Relaxed point defects in InGa2Te3 (C2/m)

Each is one defect in a periodic cell, named by the atoms that it adds and removes. Nearby atoms may have rearranged, and its site needn't be the most stable one. Unless it was free, the lattice is the bulk crystal's, which may come from another functional.

One Te vacancy (Ga16In8Te23, charge +2), relaxed in r2SCAN+rVV10:
47
Lattice="-8.9379 -6.2273 -0.4248 -3.4583 4.1515 10.2393 -5.4797 6.2273 -10.6641" pbc="T T T"
Ga -11.048 0.023 -7.937
Ga -11.001 4.17 -7.891
Te -9.319 2.071 -7.674
Te -5.945 4.127 -7.406
In -13.35 -0.008 -6.704
In -10.307 -2.409 -5.094
In -10.267 2.345 -5.064
In -9.959 6.284 -4.862
Te -14.042 -0.023 -3.923
Te -13.93 4.154 -3.881
Te -8.498 4.056 -3.721
Te -8.381 8.331 -3.686
Ga -12.402 -2.042 -3.57
Ga -12.38 1.997 -3.555
Te -5.022 2.028 -3.467
Ga -9.696 -4.149 -1.354
Ga -9.722 4.174 -1.328
Ga -9.702 8.31 -1.343
Te -11.539 -2.155 -1.074
Te -11.549 2.139 -1.051
Te -11.43 6.239 -1.097
Ga -10.012 -0.005 -0.803
Te -2.468 0.005 -0.682
Te -15.333 4.169 -0.212
Te -6.361 2.09 0.235
Te -6.364 -2.076 0.25
Te -6.381 6.243 0.256
Ga -8.1 -4.147 0.486
Ga -8.088 4.152 0.488
Ga -8.104 8.309 0.486
Ga -7.977 0.009 0.566
Te -12.787 2.135 2.569
Te -9.415 -4.157 2.819
Ga -5.536 2.08 2.776
Te -9.369 4.143 2.834
Ga -5.526 6.226 2.759
Te -9.36 -0.005 2.866
Te -3.858 0.017 3.035
Te -3.861 4.169 3.031
In -7.844 -2.121 4.009
In -7.818 2.101 4.024
In -7.848 6.232 4.005
In -4.45 4.156 5.802
Te -11.895 0.153 6.51
Te -8.452 2.097 6.777
Ga -6.775 0.018 7.047
Ga -6.75 4.151 7.042

One Te vacancy (Ga16In8Te23, charge -2), relaxed in r2SCAN+rVV10:
47
Lattice="-8.9379 -6.2273 -0.4248 -3.4583 4.1515 10.2393 -5.4797 6.2273 -10.6641" pbc="T T T"
Ga -11.092 0.014 -7.887
Ga -11.063 4.091 -7.849
Te -9.452 2.042 -7.45
Te -5.991 4.125 -7.401
In -13.374 -0.025 -6.613
In -9.855 -1.625 -4.931
In -9.948 6.087 -4.829
In -9.817 1.199 -4.402
Te -14.043 -0.075 -3.877
Te -13.897 4.114 -3.906
Ga -12.205 -2.069 -3.744
Te -8.598 3.847 -3.652
Te -8.453 8.304 -3.721
Ga -12.218 1.969 -3.566
Te -5.02 2.035 -3.471
Ga -9.695 0.34 -1.684
Ga -9.704 -3.976 -1.373
Ga -9.739 8.339 -1.359
Ga -9.876 4.073 -1.302
Te -11.387 -1.941 -1.186
Te -11.458 6.271 -1.089
Te -11.689 2.152 -0.931
Te -2.443 0.095 -0.706
Te -15.393 4.182 -0.178
Te -6.49 6.209 0.221
Te -6.401 -2.04 0.281
Te -6.39 2.113 0.269
Ga -8.248 0.034 0.364
Ga -8.122 -4.097 0.478
Ga -8.191 4.106 0.474
Ga -8.148 8.316 0.489
Te -12.919 2.065 2.524
Ga -5.623 6.223 2.744
Te -9.434 -4.178 2.828
Ga -5.584 2.072 2.787
Te -9.472 -0.009 2.869
Te -9.462 4.121 2.856
Te -3.915 4.179 3.015
Te -3.927 -0.017 3.052
In -7.901 -2.069 3.985
In -7.893 2.051 3.993
In -7.899 6.204 4.007
In -4.399 4.309 5.809
Te -11.846 0.285 6.501
Te -8.396 2.122 6.784
Ga -6.781 -0.017 7.038
Ga -6.721 4.215 7.006

One Te vacancy (Ga16In8Te23, charge -4), loosely relaxed in r2SCAN+rVV10:
47
Lattice="-8.9379 -6.2273 -0.4248 -3.4583 4.1515 10.2393 -5.4797 6.2273 -10.6641" pbc="T T T"
Ga -11.016 4.08 -7.906
Ga -11.38 0.033 -7.705
Te -9.412 2.026 -7.627
Te -5.862 4.13 -7.487
In -13.624 0.009 -6.082
In -10.142 2.146 -4.779
In -9.862 6.163 -4.847
In -10.716 -1.776 -4.655
Te -13.901 4.045 -3.927
Te -8.314 8.317 -3.763
Te -8.483 -0.015 -3.745
Te -8.253 4.15 -3.687
Ga -12.21 6.081 -3.681
Ga -12.526 1.483 -3.648
Te -4.889 2.001 -3.452
Ga -13.256 -1.161 -3.398
Ga -9.733 -4.059 -1.422
Ga -9.694 -0.01 -1.395
Ga -9.596 4.106 -1.377
Ga -9.605 8.29 -1.391
Te -11.314 6.19 -1.155
Te -11.415 -2.038 -1.064
Te -11.318 2.095 -1.109
Te -2.416 -0.042 -0.732
Te -15.262 4.146 -0.182
Te -6.332 -2.088 0.209
Te -6.318 2.065 0.235
Te -6.281 6.24 0.246
Ga -8.07 -4.197 0.371
Ga -8.07 -0.024 0.418
Ga -8.005 4.173 0.466
Ga -8.006 8.3 0.452
Te -9.344 -4.212 2.717
Te -9.351 -0.04 2.799
Ga -5.516 2.068 2.766
Te -12.976 2.165 2.784
Te -9.333 4.119 2.804
Ga -5.546 6.284 2.828
Te -3.868 -0.022 3.014
Te -3.873 4.17 3.013
In -7.844 -2.176 3.977
In -7.824 2.036 3.984
In -7.846 6.244 4.051
In -4.501 4.124 5.775
Te -12.209 0.211 6.355
Te -8.419 1.934 6.75
Ga -6.796 4.066 6.993

One Te vacancy (Ga16In8Te23, charge -3, atomic moments summing to 0.6 μB), relaxed in r2SCAN+rVV10:
47
Lattice="-8.9379 -6.2273 -0.4248 -3.4583 4.1515 10.2393 -5.4797 6.2273 -10.6641" pbc="T T T"
Ga -11.011 4.115 -7.924
Ga -11.152 0.036 -7.797
Te -9.333 2.095 -7.679
Te -5.814 4.204 -7.278
In -13.276 0.096 -6.151
In -10.064 2.162 -4.845
In -9.865 6.185 -4.826
In -10.608 -1.921 -4.733
Te -13.92 4.102 -3.952
Ga -12.526 1.651 -3.859
Te -8.499 -0.04 -3.822
Te -8.266 4.158 -3.668
Ga -12.215 6.123 -3.675
Te -8.322 8.302 -3.664
Te -4.958 1.952 -3.422
Ga -4.191 4.818 -2.991
Ga -9.702 -0.015 -1.461
Ga -9.741 -4.118 -1.389
Ga -9.672 4.069 -1.389
Te -11.424 2.027 -1.274
Ga -9.656 8.278 -1.305
Te -11.409 -2.059 -1.11
Te -11.365 6.172 -1.14
Te -2.464 -0.055 -0.697
Te -15.305 4.125 -0.169
Te -6.375 -2.093 0.204
Te -6.348 2.066 0.245
Te -6.382 6.218 0.262
Ga -8.104 -4.201 0.439
Ga -8.102 -0.014 0.387
Ga -8.094 4.125 0.482
Ga -8.08 8.3 0.571
Te -12.906 2.104 2.707
Te -9.322 -4.225 2.823
Te -9.389 -0.031 2.759
Ga -5.549 2.063 2.78
Te -9.378 4.143 2.839
Ga -5.551 6.243 2.807
Te -3.87 0.002 3.034
Te -3.881 4.141 3.035
In -7.838 -2.11 3.961
In -7.867 2.037 3.976
In -7.817 6.217 4.101
In -4.47 4.107 5.813
Te -12.119 0.147 6.424
Te -8.426 1.962 6.75
Ga -6.779 4.07 7.011

One Te vacancy (Ga16In8Te23, charge +1, atomic moments summing to 0.4 μB), relaxed in r2SCAN+rVV10:
47
Lattice="-8.9379 -6.2273 -0.4248 -3.4583 4.1515 10.2393 -5.4797 6.2273 -10.6641" pbc="T T T"
Ga -11.142 -0.046 -7.972
Ga -11.088 4.134 -7.846
Te -9.443 2.041 -7.683
Te -6.082 4.059 -7.365
In -13.453 -0.053 -6.725
In -9.959 -2.042 -4.874
In -9.969 2.059 -4.882
In -9.937 6.241 -4.857
Te -13.933 -0.022 -3.899
Te -13.913 4.159 -3.793
Te -8.403 0.015 -3.692
Te -8.407 4.148 -3.726
Te -8.369 8.338 -3.721
Ga -12.255 -2.082 -3.647
Ga -12.257 2.065 -3.639
Te -4.992 2.062 -3.446
Ga -9.774 -4.186 -1.432
Ga -9.725 0.015 -1.356
Ga -9.693 4.14 -1.368
Ga -9.687 8.385 -1.415
Te -11.433 -2.073 -1.106
Te -11.438 2.081 -1.115
Te -11.345 6.258 -1.094
Te -2.512 -0.008 -0.695
Te -6.442 -2.107 0.284
Te -6.39 2.061 0.264
Te -6.414 6.257 0.255
Ga -8.149 0.02 0.508
Ga -8.117 4.118 0.494
Ga -8.401 -3.869 0.562
Ga -8.25 8.161 0.565
Te -12.858 2.102 2.576
Ga -5.595 2.074 2.793
Te -9.435 4.113 2.832
Ga -5.601 6.25 2.787
Te -9.526 -4.128 2.929
Te -9.438 -0.021 2.866
Te -3.933 -0.005 3.025
Te -3.94 4.18 3.014
In -7.889 2.06 4.021
In -7.896 6.187 4.021
In -7.894 -2.07 4.081
In -4.473 4.166 5.786
Te -11.857 0.021 6.539
Te -8.441 2.061 6.797
Ga -6.777 4.148 7.003
Ga -6.742 0.02 7.051

One Te vacancy (Ga16In8Te23, charge -1, atomic moments summing to 0.6 μB), relaxed in r2SCAN+rVV10:
47
Lattice="-8.9379 -6.2273 -0.4248 -3.4583 4.1515 10.2393 -5.4797 6.2273 -10.6641" pbc="T T T"
Ga -11.056 4.18 -7.927
Ga -11.154 0.038 -7.741
Te -9.362 2.143 -7.734
Te -5.826 4.28 -7.113
In -13.11 0.049 -5.906
In -9.918 -2.118 -4.959
In -9.883 2.2 -4.947
In -9.912 6.248 -4.835
Ga -12.341 1.983 -4.011
Ga -12.357 -1.963 -3.942
Te -13.934 4.159 -3.94
Te -8.398 0.024 -3.829
Te -8.319 4.215 -3.655
Te -8.37 8.291 -3.566
Te -4.948 2.033 -3.484
Ga -9.743 0.009 -1.501
Te -11.537 1.999 -1.415
Ga -9.793 4.09 -1.409
Ga -9.812 -4.114 -1.301
Te -11.521 -2.003 -1.345
Ga -9.752 8.303 -1.225
Te -11.467 6.194 -1.126
Te -2.564 -0.016 -0.679
Te -15.426 4.168 -0.072
Te -6.487 -2.089 0.226
Te -6.447 2.084 0.228
Te -6.527 6.221 0.226
Ga -8.179 0.005 0.392
Ga -8.218 4.112 0.473
Ga -8.225 -4.172 0.602
Ga -8.186 8.339 0.673
Te -12.88 2.06 2.477
Ga -5.595 6.191 2.729
Te -9.475 -0.02 2.751
Ga -5.62 2.069 2.762
Te -9.494 4.141 2.836
Te -3.905 0.043 3.032
Te -3.911 4.122 3.019
Te -9.315 -4.271 3.06
In -7.88 -2.032 3.958
In -7.936 2.052 3.959
In -7.87 6.17 3.994
In -4.42 4.109 5.829
Te -11.889 -0.006 6.615
Te -8.449 2.045 6.745
Ga -6.764 -0.019 6.998
Ga -6.75 4.116 7.006

One Te vacancy (Ga32In16Te47), relaxed in r2SCAN+rVV10:
95
Lattice="8.9379 -10.3789 0.4248 -5.4797 -10.3789 -10.6641 12.3962 2.0758 -9.8145" pbc="T T T"
Ga 7.713 -10.38 -19.572
Ga 10.283 -16.563 -17.265
Ga 10.211 -8.297 -17.277
Ga 10.252 -12.398 -17.231
Te 6.396 -10.377 -17.232
Te 11.948 -18.65 -17.028
Te 11.939 -14.473 -17.023
Te 11.9 -10.329 -16.948
Te 15.337 -16.597 -16.809
In 7.946 -12.435 -16.044
In 7.919 -8.299 -16.03
In 16.883 -14.537 -15.621
In 2.415 -12.437 -14.671
In 2.449 -8.217 -14.676
In 11.383 -14.32 -14.252
In 11.426 -9.778 -14.138
In 11.421 -6.785 -14.137
Te 3.947 -14.53 -13.506
Te 3.95 -10.34 -13.515
Te 3.952 -6.089 -13.525
Te 7.428 -16.564 -13.293
Te 7.388 -12.411 -13.278
Te 7.274 -8.28 -13.278
Te 7.368 -4.153 -13.281
Te 12.836 -12.114 -13.101
Ga 9.06 -10.3 -13.113
Ga 9.051 -6.266 -13.112
Te 12.834 -4.456 -13.099
Ga 9.093 -18.648 -13.029
Ga 9.085 -14.46 -13.042
Te 16.374 -10.372 -12.865
Ga 18.004 -12.5 -12.609
Ga 2.658 -10.359 -11.159
Ga 2.665 -6.173 -11.169
Ga 2.655 -14.535 -11.148
Te 0.948 -16.623 -10.919
Te 0.951 -12.445 -10.905
Te 0.965 -8.264 -10.918
Ga 11.597 -12.371 -10.736
Ga 11.598 -4.202 -10.734
Ga 11.603 -0.034 -10.742
Te 9.904 -14.467 -10.503
Te 9.798 -10.365 -10.483
Te 9.792 -6.198 -10.483
Te 9.897 -2.109 -10.505
Ga 11.402 -8.282 -10.432
Te 18.849 -8.318 -10.071
Te -2.986 -10.379 -9.996
Te 5.983 -12.46 -9.565
Te 5.98 -8.294 -9.57
Te 5.978 -4.133 -9.57
Te 5.991 -16.615 -9.539
Ga 4.266 -18.67 -9.329
Ga 4.274 -14.542 -9.328
Ga 4.272 -10.377 -9.337
Ga 4.267 -6.215 -9.338
Te 14.964 -10.392 -9.16
Te 14.965 -6.178 -9.16
Te 14.921 -2.059 -9.124
Ga 13.202 -12.439 -8.908
Ga 13.35 -8.283 -8.924
Ga 13.207 -4.128 -8.905
Ga -2.14 -6.264 -7.411
Te -0.494 -8.342 -7.135
Te 2.963 -14.528 -6.983
Ga 6.817 -12.48 -7.03
Te 2.974 -10.386 -6.98
Ga 6.809 -8.305 -7.039
Te 2.967 -6.238 -6.984
Ga 6.795 -4.139 -7.035
Ga 6.823 0.028 -7.03
Te 8.481 -14.569 -6.768
Te 8.482 -10.392 -6.792
Te 8.471 -6.221 -6.78
Te 8.472 -2.068 -6.781
Te 11.909 -12.451 -6.551
Te 11.94 -8.292 -6.628
Te 11.904 -4.148 -6.553
In 4.521 -12.463 -5.82
In 4.517 -8.312 -5.82
In 4.504 -4.163 -5.804
In 13.459 -10.375 -5.399
In 13.459 -6.21 -5.399
In -1.025 -4.326 -4.425
In 7.948 -10.444 -4.018
In 7.891 -6.242 -4.009
Te 0.503 -2.193 -3.279
Te 3.96 0.026 -3.052
Te 3.949 -8.352 -3.05
Te 3.925 -4.171 -3.033
Te 9.448 -8.325 -2.858
Ga 5.661 -10.394 -2.794
Ga 5.596 -6.247 -2.781
Ga 5.604 -2.086 -2.772
Ga 8.154 -8.309 -0.498
